Relaxed structures: amorphous Ga89In11 oxide

A learned potential made each cell by melting and quenching, and DFT then relaxed it at 0 K.

A cell of the glass, with its volume free (Ga35In5O60), relaxed in r2SCAN+rVV10:
100
Lattice="10.5651 0 0 0 10.5651 0 0 0 10.5651" pbc="T T T"
Ga 4.267 6.45 0.233
O 3.06 1.677 0.38
O 5.109 8.153 0.562
Ga 4.106 3.348 0.72
O 10.545 5.619 0.836
O 0.623 0.895 0.898
Ga 1.654 4.896 0.904
Ga 9.834 10.04 0.874
O 8.238 2.762 1.022
O 10.527 8.407 0.963
Ga 6.849 4.172 1.203
Ga 9.178 6.933 1.231
O 7.878 8.44 1.322
O 5.039 5.099 1.362
O 2.697 6.509 1.623
O 2.763 9.407 1.717
Ga 2.311 0.596 1.782
O 5.608 2.703 1.779
O 2.713 3.834 2.058
O 7.744 5.52 2.138
Ga 4.48 8.901 2.131
O 8.85 0.348 2.202
In 9.783 2.224 2.327
In 1.297 7.833 2.409
O 5.721 10.199 2.68
Ga 5.182 1.397 3.011
O 10.009 6.894 3.037
O 3.299 1.404 3.119
O 0.303 3.81 3.234
In 3.887 5.547 3.229
In 7.679 9.454 3.171
O 4.772 7.536 3.314
O 0.75 1.286 3.578
Ga 2.007 2.788 3.552
Ga 7.135 5.883 3.847
Ga 10.114 5.352 3.993
O 1.263 9.017 4.118
O 7.263 7.658 4.433
O 2.439 6.419 4.549
O 5.534 5.243 4.6
O 3.098 3.79 4.731
O 9.085 9.718 4.673
Ga 0.216 10.423 4.703
O 5.58 1.667 4.771
O 8.451 5.035 4.826
Ga 5.44 8.198 4.934
O 3.899 9.36 5.087
Ga 2.477 8.172 5.229
O 6.442 9.658 5.623
Ga 4.481 2.83 5.693
O 0.195 5.542 5.744
Ga 1.933 4.91 5.86
Ga 4.824 0.097 6.096
O 8.726 2.231 6.09
Ga 8.144 8.913 6.072
O 3.404 1.412 6.222
O 0.591 0.151 6.475
Ga 5.332 5.537 6.528
O 4.963 7.34 6.525
O 1.161 3.167 6.589
Ga 8.846 5.617 6.566
O 9.167 7.505 6.831
O 5.477 3.739 6.947
O 1.833 8.118 6.932
Ga 1.772 1.455 7.006
Ga 7.517 1.292 7.068
O 3.279 5.271 7.062
Ga 9.959 2.944 7.212
O 7.107 5.746 7.305
O 5.733 1.091 7.392
O 8.393 10.226 7.373
Ga 0.2 7.624 7.726
O 9.357 4.482 8.004
O 4.183 9.672 7.992
Ga 4.934 7.967 8.315
Ga 9.931 10.535 8.287
Ga 2.338 9.247 8.414
O 10.556 1.704 8.53
Ga 6.26 3.551 8.643
Ga 2.645 5.953 8.619
O 0.798 6.122 8.601
O 2.34 0.702 8.708
O 7.622 2.262 8.723
O 0.455 9.138 8.828
O 6.743 8.255 8.88
O 5.167 6.22 9.084
Ga 7.137 6.336 9.104
In 4.55 0.88 9.2
O 3.129 7.683 9.241
O 4.84 2.886 9.6
Ga 10.099 5.112 9.627
Ga 1.324 1.881 9.947
O 8.806 6.566 9.897
O 8.903 0.025 9.971
O 7.012 4.61 9.955
O 3.05 4.991 10.162
O 0.761 3.6 10.265
O 6.202 0.259 10.445
Ga 7.714 1.414 10.377
Ga 6.72 9.026 10.552

A cell of the glass, with its volume free (Ga35In5O60), relaxed in r2SCAN+rVV10:
100
Lattice="10.6409 0 0 0 10.6409 0 0 0 10.6409" pbc="T T T"
O 4.886 5.79 0.033
Ga 5.482 2.343 0.152
Ga 10.444 4.503 0.222
Ga 9.086 6.868 0.17
Ga 6.279 9.73 0.307
Ga 9.915 1.388 0.35
O 4.504 9.161 0.539
Ga 6.595 5.289 0.606
O 9.844 8.418 0.6
O 4.029 3.26 0.824
Ga 3.316 5.032 0.791
In 2.313 2.16 0.9
O 8.51 0.539 1.121
O 5.916 0.817 1.088
O 1.373 4.182 1.178
O 9.051 5.276 1.222
O 7.28 8.619 1.334
Ga 0.973 8.247 1.588
O 0.467 1.708 1.708
Ga 8.969 9.501 1.816
O 2.781 0.371 1.892
Ga 3.966 9.532 2.333
O 6.661 5.513 2.415
O 0.435 6.717 2.493
O 0.139 9.664 2.523
O 3.062 5.487 2.607
In 7.319 1.433 2.725
O 8.694 3.043 2.747
O 2.523 8.439 2.715
Ga 1.233 5.093 2.811
Ga 1.189 0.483 2.952
O 5.661 2.847 3.111
Ga 8.593 4.984 3.078
O 4.912 8.012 3.197
In 6.941 7.924 3.412
O 8.696 6.856 3.504
O 8.102 9.783 3.505
Ga 5.92 4.545 3.837
Ga 3.35 7.011 3.753
O 4.805 10.541 3.825
O 10.552 4.439 3.861
O 2.276 1.856 4.15
Ga 9.817 2.682 4.213
In 4.299 1.878 4.28
Ga 10.414 7.111 4.271
O 0.017 0.944 4.462
O 8.121 1.385 4.749
O 4.713 5.617 4.734
O 7.511 4.526 4.776
O 1.663 6.922 4.824
Ga 9.169 10.366 4.934
O 10.304 8.808 5.239
Ga 4.393 9.606 5.366
O 6.53 8.131 5.609
O 3.792 7.891 5.746
O 2.521 10.061 5.685
Ga 1.595 1.123 5.76
O 5.424 2.428 5.94
O 9.775 6.356 5.935
Ga 5.288 6.792 6.016
In 7.586 2.871 6.141
O 9.763 3.137 6.059
Ga 1.887 8.291 6.092
Ga 10.189 4.788 6.764
O 8.6 10.018 6.801
O 5.421 10.234 6.772
Ga 9.737 7.984 6.875
O 0.461 0.502 7.117
O 2.505 2.101 7.139
Ga 6.968 9.099 7.256
Ga 5.064 3.131 7.577
O 1.14 5.052 7.612
O 0.823 8.003 7.64
O 6.685 3.994 7.828
O 3.9 4.476 7.788
O 5.735 6.548 7.78
O 8.203 7.751 7.878
Ga 9.471 0.578 7.983
O 8.117 1.792 8.067
O 8.92 4.834 8.169
Ga 7.49 6.024 8.191
Ga 2.239 3.748 8.252
Ga 4.858 0.157 8.42
O 3.294 7.519 8.542
Ga 1.617 0.896 8.552
Ga 4.271 5.979 8.894
O 5.021 1.893 9.003
Ga 1.415 6.72 9.005
O 3.096 10.407 8.958
Ga 8.093 3.355 9.083
O 6.298 9.766 9.079
O 10.524 0.39 9.54
O 1.799 2.453 9.565
O 2.546 5.289 9.742
O 10.527 6.077 9.887
Ga 3.227 8.785 9.91
O 7.467 6.38 10.044
O 9.632 3.02 10.153
O 6.879 3.533 10.59
O 1.762 7.98 10.577
